Relaxed structures from a DFT study of an adatom of N on free-standing monolayer 2H-MoTe2

They can include metastable forms and reference structures, such as a clean host or a free molecule. Learned potentials proposed many of the starting structures, and made any amorphous part.

A slab (Mo36NTe72, net moment 1 μB), relaxed in HSE06:
109
Lattice="21.0747 0 0 -10.5374 18.2512 0 0 0 20" pbc="T T F"
Te 10.515 2.032 8.045
Te 14.028 2.031 8.025
Te -1.758 5.101 8.031
Te 15.792 5.087 8.024
Te 14.035 8.129 8.044
Te -1.748 11.154 8.049
Te 0.004 14.189 8.05
Te 5.242 17.224 8.032
Te 3.503 1.983 8.137
Te 6.995 2.027 8.114
Te 17.549 2.035 8.061
Te -0.015 2.05 8.062
Te 1.763 5.027 8.134
Te 5.258 5.056 8.093
Te 8.763 5.074 8.065
Te 12.274 5.081 8.052
Te -3.512 8.124 8.05
Te 0.013 8.109 8.057
Te 3.519 8.098 8.081
Te 7.022 8.113 8.098
Te 10.525 8.125 8.065
Te 1.769 11.147 8.075
Te -5.265 11.156 8.051
Te 5.284 11.155 8.081
Te 8.788 11.17 8.093
Te 12.28 11.18 8.113
Te -7.022 14.201 8.106
Te -3.522 14.201 8.1
Te 3.523 14.186 8.057
Te 7.067 14.211 8.135
Te 10.572 14.226 8.137
Te -5.273 17.233 8.106
Te -1.757 17.233 8.052
Te 1.747 17.231 8.051
Te 8.756 17.24 8.062
Te -8.836 17.269 8.39
Mo 10.531 0.005 9.836
Mo 14.043 0.009 9.825
Mo 12.28 3.037 9.825
Mo -1.756 3.105 9.831
Mo 15.765 3.066 9.812
Mo 10.52 6.094 9.847
Mo 14.048 6.098 9.824
Mo 17.551 6.086 9.824
Mo -1.743 9.13 9.838
Mo 15.799 9.129 9.835
Mo -0.002 12.169 9.845
Mo 1.76 15.196 9.839
Mo 6.972 18.22 9.832
Mo 20.833 0.141 9.945
Mo 1.74 2.978 9.929
Mo 5.234 3.053 9.907
Mo 8.787 3.052 9.857
Mo -0.026 6.097 9.856
Mo 3.531 6.088 9.887
Mo 7.02 6.07 9.874
Mo 1.759 9.113 9.859
Mo 5.256 9.133 9.874
Mo 8.79 9.137 9.874
Mo 12.288 9.115 9.856
Mo -3.503 12.14 9.851
Mo 7.031 12.15 9.887
Mo -6.982 12.158 9.872
Mo 3.525 12.172 9.859
Mo 10.51 12.192 9.906
Mo -5.273 15.212 9.904
Mo -1.728 15.215 9.851
Mo 5.245 15.226 9.856
Mo 8.83 15.256 9.929
Mo -3.483 18.219 9.873
Mo 3.634 0.009 9.984
Mo 12.347 15.098 9.983
Te 7.041 2.028 11.645
Te 10.545 2.029 11.63
Te 14.036 2.038 11.612
Te 17.524 2.05 11.58
Te -1.787 5.102 11.64
Te 1.738 5.077 11.648
Te 12.293 5.07 11.609
Te 15.791 5.077 11.611
Te -3.514 8.11 11.612
Te -0.006 8.117 11.644
Te 7.024 8.112 11.649
Te 14.053 8.105 11.629
Te -1.743 11.143 11.638
Te 12.302 11.139 11.644
Te 1.756 11.154 11.633
Te -3.472 14.172 11.637
Te 0.016 14.189 11.638
Te 3.505 14.198 11.645
Te 7.011 14.208 11.648
Te 1.758 17.24 11.612
Te 5.227 17.249 11.641
Te 3.513 2.035 11.742
Te -0.09 2.117 11.723
Te 5.273 5.081 11.687
Te 8.788 5.07 11.652
Te 3.507 8.119 11.666
Te 10.541 8.105 11.651
Te -5.238 11.118 11.65
Te 8.774 11.144 11.686
Te 5.26 11.156 11.666
Te -6.936 14.09 11.732
Te 10.532 14.19 11.742
Te -5.134 17.213 11.732
Te -1.71 17.229 11.651
Te 8.662 17.271 11.724
N -10.073 17.984 11.902
Te -8.357 16.99 11.976

A slab (Mo36NTe72, charge -1), relaxed in r2SCAN+rVV10:
109
Lattice="21.2375 0 0 -10.6187 18.3922 0 0 0 20" pbc="T T F"
Te 7.094 2.039 8.044
Te 5.313 5.124 8.044
Te 1.768 5.16 8.038
Te -5.267 17.343 8.039
Te 3.526 2.035 8.108
Te 10.637 2.045 8.07
Te 14.186 2.039 8.144
Te 17.7 2.002 8.149
Te -0.004 2.082 8.067
Te 8.862 5.117 8.084
Te 12.405 5.112 8.093
Te 15.94 5.097 8.119
Te -3.544 8.164 8.107
Te -0.015 8.182 8.078
Te 3.536 8.189 8.081
Te 7.09 8.19 8.069
Te 10.63 8.187 8.092
Te 14.161 8.176 8.129
Te -5.321 11.241 8.107
Te -1.779 11.235 8.102
Te 1.763 11.244 8.071
Te 5.303 11.241 8.072
Te 8.859 11.266 8.143
Te 12.384 11.256 8.118
Te -3.54 14.289 8.078
Te 0 14.297 8.071
Te 3.551 14.312 8.127
Te 7.073 14.307 8.114
Te 10.584 14.327 8.148
Te -8.819 17.349 8.068
Te -1.76 17.361 8.081
Te 1.768 17.365 8.073
Te 5.308 17.364 8.115
Te -1.773 5.076 8.166
Te -7.11 14.319 8.166
Te 8.925 17.414 8.461
Mo 5.352 3.09 9.834
Mo 7.078 0.003 9.855
Mo 10.628 0.004 9.867
Mo 8.856 3.049 9.856
Mo 12.376 3.075 9.889
Mo 15.965 3.08 9.936
Mo 1.72 3.18 9.855
Mo 3.542 6.129 9.854
Mo 7.069 6.145 9.856
Mo 10.636 6.141 9.881
Mo 14.164 6.114 9.908
Mo 17.677 6.142 9.92
Mo 0.042 6.165 9.886
Mo -5.293 9.206 9.908
Mo -1.771 9.188 9.892
Mo 1.751 9.21 9.87
Mo 5.318 9.203 9.867
Mo 8.851 9.18 9.889
Mo 12.377 9.209 9.908
Mo 3.53 12.231 9.88
Mo 14.157 12.238 9.92
Mo -3.547 12.265 9.892
Mo 0.007 12.266 9.877
Mo 7.024 12.258 9.9
Mo 10.65 12.286 9.936
Mo -5.259 15.346 9.886
Mo -1.767 15.304 9.87
Mo 1.738 15.334 9.88
Mo 5.323 15.335 9.93
Mo -7.005 18.292 9.855
Mo 3.509 18.347 9.901
Mo 17.543 0.024 10.005
Mo 0.314 0.182 9.951
Mo 19.471 2.999 9.959
Mo 8.792 15.179 10.005
Mo 12.331 15.363 9.959
Te 3.549 2.049 11.57
Te 7.078 2.048 11.648
Te 5.313 5.106 11.648
Te 8.841 5.105 11.642
Te 3.538 8.173 11.645
Te -1.772 17.37 11.645
Te 10.607 2.041 11.669
Te 14.144 2.037 11.676
Te -1.745 5.12 11.678
Te 12.38 5.107 11.692
Te 15.926 5.118 11.726
Te 1.79 5.151 11.693
Te -3.531 8.183 11.707
Te 0.006 8.189 11.686
Te 7.071 8.165 11.669
Te 10.612 8.168 11.691
Te 14.16 8.175 11.687
Te -5.298 11.243 11.707
Te -1.764 11.243 11.673
Te 1.759 11.234 11.678
Te 5.279 11.207 11.689
Te 8.836 11.23 11.675
Te 12.395 11.234 11.726
Te -7.058 14.322 11.678
Te -3.524 14.303 11.687
Te -0.011 14.299 11.678
Te 3.506 14.286 11.665
Te -5.264 17.367 11.694
Te 1.727 17.36 11.69
Te 17.697 2.048 11.782
Te 0.072 2.13 11.76
Te 6.995 14.21 11.773
Te 10.622 14.302 11.783
Te 5.185 17.345 11.773
Te -8.741 17.39 11.761
N 10.19 18.145 11.896
Te 8.468 17.149 11.962

A slab (Mo36NTe72, charge -1, net moment 2 μB), relaxed in r2SCAN+rVV10:
109
Lattice="21.2375 0 0 -10.6187 18.3922 0 0 0 20" pbc="T T F"
Te -0.016 2.028 7.547
Te 3.552 2.027 7.498
Te 7.085 2.037 7.515
Te 10.617 2.039 7.522
Te 14.152 2.039 7.518
Te 17.694 2.047 7.535
Te -1.77 5.095 7.539
Te 1.763 5.117 7.501
Te 5.301 5.105 7.522
Te 8.846 5.109 7.52
Te 12.388 5.111 7.52
Te 15.931 5.119 7.518
Te -3.533 8.172 7.53
Te -0.001 8.167 7.536
Te 3.537 8.178 7.523
Te 7.075 8.178 7.52
Te 10.619 8.179 7.52
Te 14.163 8.18 7.522
Te -5.3 11.241 7.528
Te -1.763 11.238 7.532
Te 1.772 11.24 7.531
Te 5.306 11.243 7.523
Te 12.398 11.241 7.514
Te 8.85 11.251 7.521
Te -7.071 14.308 7.528
Te -3.53 14.301 7.527
Te 0.006 14.302 7.532
Te 3.546 14.312 7.535
Te 7.071 14.309 7.501
Te 10.641 14.306 7.497
Te -8.847 17.371 7.515
Te -5.306 17.364 7.528
Te -1.765 17.364 7.529
Te 1.776 17.368 7.53
Te 5.322 17.38 7.538
Te 8.856 17.395 7.547
Mo 7.084 0.001 9.317
Mo 10.622 -0.001 9.32
Mo 14.16 0.001 9.324
Mo 17.702 0.032 9.343
Mo 19.444 3.048 9.343
Mo 1.79 3.067 9.255
Mo 5.315 3.051 9.305
Mo 8.847 3.063 9.313
Mo 12.384 3.065 9.312
Mo 15.906 3.08 9.309
Mo -3.539 6.132 9.324
Mo -0.006 6.12 9.328
Mo 3.528 6.132 9.31
Mo 7.076 6.133 9.311
Mo 10.617 6.134 9.311
Mo 14.158 6.137 9.312
Mo -5.305 9.197 9.32
Mo -1.768 9.197 9.327
Mo 1.772 9.196 9.324
Mo 5.308 9.199 9.317
Mo 8.847 9.2 9.31
Mo 12.391 9.202 9.313
Mo -7.076 12.26 9.316
Mo -3.531 12.262 9.324
Mo 0.005 12.26 9.327
Mo 3.543 12.263 9.323
Mo 7.074 12.273 9.31
Mo 10.635 12.267 9.304
Mo -8.838 15.345 9.318
Mo -5.294 15.32 9.321
Mo -1.765 15.322 9.324
Mo 1.771 15.327 9.326
Mo 5.317 15.339 9.328
Mo 8.859 15.312 9.256
Mo -10.58 18.372 9.339
Mo -7.087 18.375 9.318
Te 3.519 2.041 11.091
Te 7.075 2.043 11.11
Te 10.617 2.046 11.109
Te 14.153 2.05 11.111
Te 17.66 2.067 11.13
Te -1.771 5.1 11.123
Te 1.763 5.072 11.1
Te 5.301 5.1 11.095
Te 8.845 5.111 11.104
Te 12.387 5.112 11.103
Te 15.921 5.113 11.111
Te -3.539 8.173 11.118
Te 0.003 8.167 11.117
Te 3.54 8.166 11.112
Te 7.08 8.176 11.106
Te 10.617 8.18 11.104
Te 14.157 8.177 11.108
Te -5.308 11.24 11.112
Te -1.765 11.238 11.121
Te 1.776 11.238 11.118
Te 5.318 11.246 11.111
Te 12.388 11.246 11.109
Te 8.854 11.254 11.095
Te -7.076 14.307 11.109
Te -3.533 14.303 11.121
Te 0.005 14.304 11.121
Te 3.549 14.309 11.117
Te 7.109 14.332 11.099
Te 10.612 14.327 11.091
Te -8.841 17.368 11.14
Te -5.307 17.369 11.109
Te -1.768 17.371 11.112
Te 1.773 17.372 11.118
Te 5.317 17.378 11.123
Te -0.124 1.943 11.291
Te 8.876 17.53 11.29
N 19.988 0.722 12.503

A slab (Mo36NTe72, charge -1), relaxed in HSE06:
109
Lattice="21.0747 0 0 -10.5374 18.2512 0 0 0 20" pbc="T T F"
Te 3.491 2.015 8.146
Te 7.041 2.024 8.066
Te 10.558 2.029 8.096
Te -0.004 2.075 8.063
Te 1.754 5.132 8.051
Te 5.273 5.086 8.065
Te 8.794 5.077 8.121
Te 12.31 5.073 8.119
Te 15.818 5.061 8.141
Te -3.515 8.103 8.133
Te -0.013 8.127 8.101
Te 3.511 8.128 8.12
Te 7.036 8.128 8.095
Te 10.548 8.124 8.119
Te -5.278 11.156 8.133
Te -1.762 11.15 8.14
Te 1.752 11.161 8.1
Te 5.263 11.157 8.1
Te 12.292 11.168 8.141
Te -3.506 14.177 8.101
Te 0.005 14.189 8.1
Te 7.021 14.2 8.14
Te -8.743 17.211 8.063
Te -5.216 17.205 8.052
Te -1.743 17.228 8.121
Te 1.756 17.231 8.101
Te 5.271 17.232 8.14
Te 14.079 2.023 8.183
Te 17.562 1.986 8.166
Te -1.757 5.035 8.204
Te 14.054 8.114 8.166
Te 8.791 11.181 8.182
Te -7.056 14.213 8.205
Te 3.529 14.205 8.168
Te 10.501 14.215 8.166
Te 8.859 17.282 8.479
Mo 5.322 3.073 9.85
Mo 7.013 0.008 9.874
Mo 10.557 0.01 9.891
Mo 0.336 0.195 9.927
Mo 8.788 3.016 9.877
Mo 12.274 3.056 9.912
Mo 1.681 3.173 9.861
Mo 0.056 6.13 9.902
Mo 3.514 6.07 9.873
Mo 7.006 6.102 9.877
Mo 10.56 6.097 9.903
Mo 14.055 6.059 9.93
Mo 17.532 6.1 9.94
Mo -5.244 9.14 9.93
Mo -1.755 9.111 9.915
Mo 1.73 9.147 9.893
Mo 5.287 9.138 9.891
Mo 8.784 9.101 9.911
Mo 12.275 9.143 9.93
Mo 3.506 12.131 9.906
Mo 14.048 12.133 9.94
Mo -3.525 12.176 9.915
Mo 0.016 12.177 9.902
Mo 6.962 12.171 9.924
Mo -5.201 15.235 9.903
Mo -1.751 15.177 9.894
Mo 1.722 15.222 9.906
Mo -6.95 18.12 9.861
Mo 3.485 18.195 9.924
Mo 17.407 0.034 10.022
Mo 19.324 2.948 9.969
Mo 15.855 3.066 9.955
Mo 10.582 12.198 9.955
Mo 8.733 15.056 10.021
Mo 5.298 15.226 9.954
Mo 12.214 15.261 9.969
Te 3.51 2.026 11.55
Te 8.771 5.064 11.649
Te 3.511 8.107 11.65
Te 7.02 2.033 11.664
Te 10.525 2.027 11.689
Te 14.039 2.023 11.68
Te -1.724 5.071 11.671
Te 1.774 5.109 11.709
Te 5.271 5.063 11.663
Te 12.285 5.068 11.71
Te 15.806 5.081 11.744
Te -3.502 8.12 11.725
Te 0.007 8.127 11.705
Te 7.018 8.102 11.688
Te 10.531 8.105 11.71
Te 14.052 8.113 11.694
Te 1.748 11.149 11.699
Te 5.24 11.122 11.711
Te 8.771 11.147 11.68
Te 12.303 11.148 11.744
Te -5.257 11.159 11.725
Te -1.75 11.157 11.682
Te -7.009 14.223 11.671
Te -3.495 14.194 11.706
Te -0.008 14.191 11.699
Te 3.486 14.18 11.675
Te -5.227 17.233 11.71
Te -1.761 17.239 11.651
Te 1.715 17.229 11.711
Te 17.564 2.035 11.796
Te 0.073 2.092 11.764
Te 6.95 14.105 11.79
Te 10.543 14.192 11.796
Te 5.153 17.217 11.791
Te -8.692 17.269 11.765
Te 8.424 17.029 11.949
N 10.143 18.022 11.889

A slab (Mo36NTe72, charge -2, net moment 1 μB), relaxed in r2SCAN+rVV10:
109
Lattice="21.2375 0 0 -10.6187 18.3922 0 0 0 20" pbc="T T F"
Te 1.769 5.157 8.05
Te 0.002 2.072 8.085
Te 3.536 2.056 8.113
Te 7.103 2.05 8.051
Te 10.646 2.055 8.076
Te 5.32 5.136 8.057
Te 8.869 5.133 8.089
Te 12.409 5.124 8.099
Te 15.943 5.099 8.127
Te -3.542 8.159 8.111
Te -0.017 8.173 8.087
Te 3.53 8.185 8.083
Te 7.093 8.205 8.08
Te 10.63 8.214 8.111
Te 14.16 8.187 8.132
Te -5.316 11.239 8.119
Te -1.775 11.224 8.098
Te 1.754 11.233 8.074
Te 5.286 11.231 8.084
Te 12.376 11.287 8.13
Te -7.053 14.302 8.113
Te -3.522 14.284 8.079
Te -0.001 14.286 8.07
Te 3.531 14.302 8.133
Te 7.012 14.281 8.078
Te -5.245 17.347 8.056
Te 5.303 17.347 8.121
Te -8.772 17.36 8.086
Te -1.744 17.361 8.075
Te 1.769 17.36 8.071
Te 14.196 2.038 8.15
Te 17.71 1.991 8.158
Te -1.771 5.064 8.179
Te 8.849 11.3 8.157
Te 10.591 14.406 8.236
Te 8.948 17.391 8.524
Mo 5.36 3.1 9.842
Mo 7.114 0.008 9.855
Mo 10.636 0.005 9.866
Mo 8.863 3.065 9.859
Mo 12.386 3.084 9.892
Mo 15.975 3.082 9.941
Mo 1.728 3.184 9.87
Mo 3.54 6.138 9.863
Mo 14.165 6.126 9.913
Mo 17.68 6.143 9.928
Mo 0.042 6.159 9.896
Mo 7.08 6.159 9.864
Mo 10.64 6.154 9.887
Mo -5.29 9.197 9.912
Mo -1.772 9.186 9.897
Mo 1.748 9.204 9.877
Mo 5.304 9.192 9.875
Mo 8.842 9.21 9.9
Mo 12.391 9.231 9.916
Mo 3.508 12.221 9.888
Mo -7.068 12.268 9.922
Mo -3.526 12.259 9.892
Mo 0.001 12.255 9.88
Mo 6.989 12.266 9.914
Mo 10.642 12.298 9.948
Mo -5.248 15.317 9.886
Mo -1.754 15.305 9.869
Mo 1.723 15.329 9.882
Mo 5.3 15.309 9.94
Mo -6.97 18.333 9.868
Mo 3.503 18.34 9.901
Mo 17.522 0.022 10.011
Mo 0.378 0.2 9.987
Mo 19.475 2.992 9.974
Mo 8.621 15.134 10.024
Mo -8.716 15.377 9.956
Te 3.563 2.068 11.59
Te 7.092 2.054 11.649
Te 8.85 5.117 11.649
Te -1.755 17.369 11.649
Te 10.615 2.047 11.665
Te 14.151 2.034 11.674
Te -1.746 5.114 11.688
Te 5.321 5.118 11.651
Te 12.384 5.116 11.695
Te 15.927 5.119 11.73
Te 1.793 5.154 11.703
Te -3.53 8.181 11.715
Te 0.002 8.184 11.692
Te 3.531 8.17 11.658
Te 7.073 8.178 11.677
Te 10.615 8.192 11.691
Te 14.161 8.186 11.696
Te -5.291 11.243 11.699
Te -1.763 11.235 11.681
Te 1.746 11.225 11.686
Te 5.256 11.194 11.696
Te 8.827 11.265 11.689
Te 12.395 11.266 11.73
Te -6.994 14.304 11.729
Te -3.504 14.299 11.684
Te -0.015 14.29 11.681
Te 3.477 14.277 11.671
Te 10.641 14.394 11.715
Te -5.23 17.366 11.681
Te 1.725 17.358 11.69
Te 17.699 2.036 11.792
Te 0.082 2.132 11.785
Te 6.918 14.178 11.842
Te 5.172 17.335 11.777
Te -8.663 17.381 11.766
N 10.177 18.111 11.851
Te 8.453 17.133 11.95

A slab (Mo36NTe72, charge -2, net moment 3 μB), relaxed in r2SCAN+rVV10:
109
Lattice="21.2375 0 0 -10.6187 18.3922 0 0 0 20" pbc="T T F"
Te 3.544 2.04 7.524
Te 7.086 2.039 7.535
Te 10.627 2.04 7.547
Te -0.011 2.09 7.506
Te 1.763 5.134 7.517
Te 5.301 5.111 7.538
Te 8.851 5.11 7.544
Te 12.395 5.11 7.545
Te 15.934 5.119 7.542
Te 3.525 8.181 7.541
Te 7.071 8.18 7.538
Te 10.622 8.184 7.538
Te 14.166 8.181 7.548
Te 5.279 11.225 7.533
Te 12.405 11.244 7.534
Te -7.05 14.302 7.536
Te 7.01 14.265 7.459
Te 10.653 14.304 7.517
Te -8.846 17.379 7.549
Te -5.301 17.364 7.548
Te 14.17 2.033 7.559
Te 17.712 2.05 7.564
Te -1.773 5.105 7.572
Te -3.531 8.177 7.552
Te -0.007 8.175 7.553
Te -5.292 11.241 7.552
Te -1.76 11.241 7.558
Te 1.761 11.24 7.55
Te 8.836 11.258 7.55
Te -3.52 14.302 7.551
Te 0.009 14.305 7.555
Te 3.54 14.313 7.574
Te -1.756 17.367 7.557
Te 1.787 17.37 7.556
Te 5.348 17.379 7.568
Te 8.915 17.375 7.689
Mo 7.089 0.004 9.337
Mo 10.635 0.002 9.346
Mo 1.759 3.089 9.27
Mo 5.316 3.062 9.321
Mo 8.85 3.06 9.334
Mo 12.389 3.067 9.339
Mo 15.93 3.089 9.339
Mo -3.547 6.143 9.349
Mo -0.003 6.137 9.347
Mo 3.529 6.141 9.327
Mo 7.075 6.135 9.327
Mo 10.624 6.14 9.332
Mo 14.163 6.136 9.337
Mo -5.298 9.198 9.343
Mo 1.761 9.199 9.344
Mo 5.294 9.193 9.334
Mo 8.846 9.196 9.326
Mo 12.392 9.205 9.332
Mo 3.53 12.245 9.344
Mo -7.062 12.264 9.336
Mo -3.524 12.263 9.348
Mo 7.021 12.268 9.323
Mo 10.642 12.264 9.317
Mo 8.763 15.153 9.264
Mo -8.791 15.328 9.336
Mo -5.288 15.313 9.341
Mo -1.756 15.32 9.349
Mo 5.338 15.326 9.35
Mo -7.073 18.384 9.335
Mo 17.692 0.061 9.382
Mo 0.135 0.158 9.374
Mo 19.473 3.048 9.37
Mo -1.768 9.199 9.35
Mo 0.006 12.265 9.352
Mo 1.76 15.335 9.354
Mo 3.554 18.375 9.355
Te 7.071 2.047 11.126
Te 10.621 2.05 11.132
Te 14.167 2.046 11.129
Te 3.507 2.053 11.096
Te -1.771 5.113 11.137
Te 1.765 5.085 11.116
Te 5.3 5.106 11.112
Te 8.847 5.114 11.117
Te 12.389 5.115 11.126
Te 15.924 5.119 11.141
Te -3.538 8.18 11.144
Te 0 8.173 11.143
Te 3.532 8.167 11.131
Te 7.077 8.178 11.12
Te 10.617 8.187 11.122
Te 14.157 8.182 11.127
Te -5.303 11.241 11.133
Te -1.763 11.241 11.144
Te 1.768 11.235 11.144
Te 5.298 11.228 11.136
Te 8.842 11.262 11.094
Te 12.388 11.254 11.124
Te -7.058 14.3 11.139
Te -3.528 14.305 11.142
Te 3.548 14.305 11.127
Te 10.622 14.331 11.104
Te -5.304 17.372 11.126
Te -1.764 17.375 11.131
Te 1.779 17.374 11.149
Te 17.682 2.08 11.169
Te 0.005 14.305 11.151
Te 7.066 14.286 11.165
Te -8.824 17.37 11.153
Te 5.339 17.367 11.154
Te 8.959 17.573 11.254
Te -0.114 2.014 11.401
N 19.991 0.733 12.541

A slab (Mo36NTe72, charge -2, net moment 1 μB), relaxed in HSE06:
109
Lattice="21.0747 0 0 -10.5374 18.2512 0 0 0 20" pbc="T T F"
Te 3.499 2.042 8.14
Te 7.049 2.033 8.068
Te 10.562 2.038 8.097
Te 0.001 2.062 8.065
Te 1.753 5.128 8.058
Te 5.278 5.097 8.077
Te 8.797 5.093 8.119
Te 12.309 5.085 8.121
Te 15.818 5.063 8.145
Te -3.514 8.093 8.134
Te -0.016 8.114 8.108
Te 3.503 8.12 8.122
Te 7.037 8.142 8.106
Te 10.544 8.151 8.137
Te -5.273 11.147 8.142
Te -1.758 11.134 8.129
Te 1.744 11.145 8.102
Te 5.245 11.144 8.116
Te -6.986 14.184 8.127
Te -3.484 14.167 8.095
Te 0.003 14.173 8.095
Te 6.954 14.169 8.105
Te -8.681 17.218 8.065
Te -5.186 17.205 8.059
Te -1.725 17.225 8.102
Te 1.754 17.224 8.093
Te 5.26 17.211 8.145
Te 14.083 2.021 8.18
Te 17.564 1.974 8.167
Te -1.755 5.019 8.212
Te 14.049 8.123 8.161
Te 8.777 11.212 8.188
Te 12.279 11.199 8.15
Te 3.503 14.189 8.166
Te 10.499 14.298 8.258
Te 8.874 17.262 8.526
Mo 7.056 0.007 9.866
Mo 10.56 0.007 9.883
Mo 0.395 0.202 9.935
Mo 8.793 3.033 9.875
Mo 5.324 3.081 9.852
Mo 12.282 3.063 9.908
Mo 1.68 3.175 9.868
Mo 0.055 6.119 9.909
Mo 3.508 6.073 9.882
Mo 7.017 6.113 9.883
Mo 10.559 6.108 9.906
Mo 14.054 6.072 9.93
Mo 17.536 6.094 9.943
Mo -5.246 9.124 9.93
Mo -1.758 9.107 9.916
Mo 1.727 9.135 9.899
Mo 5.27 9.121 9.9
Mo 8.771 9.135 9.922
Mo 12.291 9.163 9.933
Mo 3.481 12.123 9.912
Mo -7.014 12.167 9.934
Mo -3.501 12.165 9.909
Mo 0.007 12.16 9.9
Mo 6.934 12.173 9.939
Mo -5.19 15.199 9.892
Mo -1.737 15.18 9.885
Mo 1.706 15.214 9.902
Mo -8.643 15.264 9.95
Mo -6.904 18.169 9.86
Mo 3.473 18.19 9.919
Mo 17.383 0.033 10.022
Mo 19.324 2.932 9.976
Mo 15.856 3.065 9.953
Mo 10.561 12.201 9.964
Mo 8.544 15.031 10.041
Mo 5.258 15.194 9.961
Te 3.518 2.045 11.562
Te 7.031 2.034 11.656
Te 10.531 2.031 11.678
Te 14.041 2.019 11.674
Te -1.726 5.055 11.675
Te 1.77 5.103 11.718
Te 5.277 5.07 11.664
Te 8.778 5.073 11.655
Te 12.286 5.075 11.707
Te 15.804 5.08 11.741
Te -3.503 8.112 11.727
Te 0.001 8.117 11.708
Te 3.501 8.098 11.665
Te 7.018 8.112 11.696
Te 10.533 8.129 11.704
Te 14.051 8.121 11.702
Te -1.75 11.146 11.689
Te 1.732 11.136 11.704
Te 5.216 11.107 11.715
Te -5.251 11.156 11.708
Te 8.761 11.179 11.7
Te 12.301 11.182 11.74
Te -6.937 14.2 11.723
Te -3.475 14.187 11.693
Te -0.015 14.18 11.695
Te 3.45 14.169 11.684
Te 10.565 14.29 11.713
Te -5.19 17.229 11.684
Te -1.743 17.235 11.651
Te 1.709 17.225 11.706
Te -8.609 17.258 11.745
Te 17.557 2.023 11.797
Te 0.069 2.061 11.778
Te 5.133 17.206 11.785
N 10.13 18.003 11.841
Te 6.865 14.076 11.859
Te 8.401 17.034 11.942

A slab (Mo36NTe72, net moment 1 μB), relaxed in r2SCAN+rVV10:
109
Lattice="21.2375 0 0 -10.6187 18.3922 0 0 0 20" pbc="T T F"
Te 0.006 2.049 7.47
Te 17.713 2.051 7.726
Te -1.765 5.094 7.726
Te 15.922 5.107 7.736
Te 0.003 8.171 7.747
Te 10.614 14.301 7.734
Te -8.859 17.382 7.724
Te -5.311 17.376 7.748
Te 8.861 17.38 7.723
Te 7.068 2.045 7.774
Te 10.617 2.045 7.779
Te 14.166 2.045 7.77
Te 3.506 2.055 7.764
Te 1.763 5.076 7.763
Te 5.306 5.107 7.757
Te 8.844 5.106 7.779
Te 12.384 5.106 7.772
Te -3.536 8.174 7.754
Te 3.535 8.166 7.772
Te 7.074 8.172 7.778
Te 10.614 8.171 7.772
Te 14.157 8.173 7.767
Te -5.309 11.24 7.763
Te -1.767 11.24 7.77
Te 1.772 11.237 7.778
Te 5.309 11.238 7.777
Te 8.844 11.238 7.77
Te 12.387 11.239 7.766
Te -7.078 14.31 7.754
Te -3.538 14.309 7.77
Te 0.003 14.308 7.775
Te 3.543 14.307 7.778
Te 7.083 14.311 7.768
Te -1.772 17.376 7.78
Te 1.772 17.374 7.779
Te 5.312 17.374 7.751
Mo -0.004 0.165 9.445
Mo -1.628 2.978 9.449
Mo 3.523 0.001 9.534
Mo 17.72 0.013 9.525
Mo 1.596 2.966 9.502
Mo 15.962 3.079 9.538
Mo -0.007 6.118 9.533
Mo 3.535 6.106 9.549
Mo 17.695 6.106 9.523
Mo 8.877 15.349 9.535
Mo 12.363 15.338 9.522
Mo 7.059 0.001 9.565
Mo 10.62 0.006 9.573
Mo 14.179 0.002 9.562
Mo 5.283 3.074 9.552
Mo 8.84 3.063 9.573
Mo 12.395 3.066 9.568
Mo 7.066 6.124 9.568
Mo 10.618 6.131 9.57
Mo 14.167 6.123 9.555
Mo -5.305 9.193 9.555
Mo -1.762 9.183 9.552
Mo 1.76 9.18 9.562
Mo 5.302 9.191 9.57
Mo 8.848 9.195 9.569
Mo 12.385 9.195 9.562
Mo -7.081 12.267 9.554
Mo -3.544 12.26 9.56
Mo 0 12.263 9.568
Mo 3.545 12.261 9.571
Mo 7.082 12.268 9.566
Mo 10.616 12.274 9.553
Mo -5.318 15.342 9.552
Mo -1.77 15.328 9.568
Mo 1.772 15.329 9.572
Mo 5.321 15.345 9.561
N -0.047 2.012 10.475
Te 3.453 2.039 11.322
Te 14.198 2.053 11.345
Te 17.812 2.06 11.301
Te -1.748 5.012 11.288
Te 1.725 5.039 11.319
Te 15.95 5.103 11.345
Te -3.529 8.141 11.335
Te 14.165 8.17 11.349
Te 12.387 11.248 11.349
Te -7.105 14.331 11.333
Te 7.107 14.335 11.343
Te 10.623 14.327 11.344
Te -8.925 17.439 11.287
Te 5.349 17.393 11.349
Te 8.922 17.46 11.298
Te 7.047 2.045 11.356
Te 10.621 2.048 11.366
Te 5.288 5.098 11.36
Te 8.842 5.108 11.363
Te 12.398 5.11 11.359
Te -0.009 8.143 11.351
Te 3.525 8.148 11.354
Te 7.074 8.171 11.362
Te 10.62 8.176 11.363
Te -5.314 11.238 11.351
Te -1.774 11.228 11.351
Te 1.768 11.229 11.357
Te 5.314 11.24 11.364
Te 8.854 11.249 11.357
Te -3.553 14.308 11.351
Te 0 14.306 11.364
Te 3.553 14.313 11.359
Te -5.343 17.379 11.352
Te -1.781 17.375 11.359
Te 1.783 17.379 11.36
Te 0.06 2.077 12.53
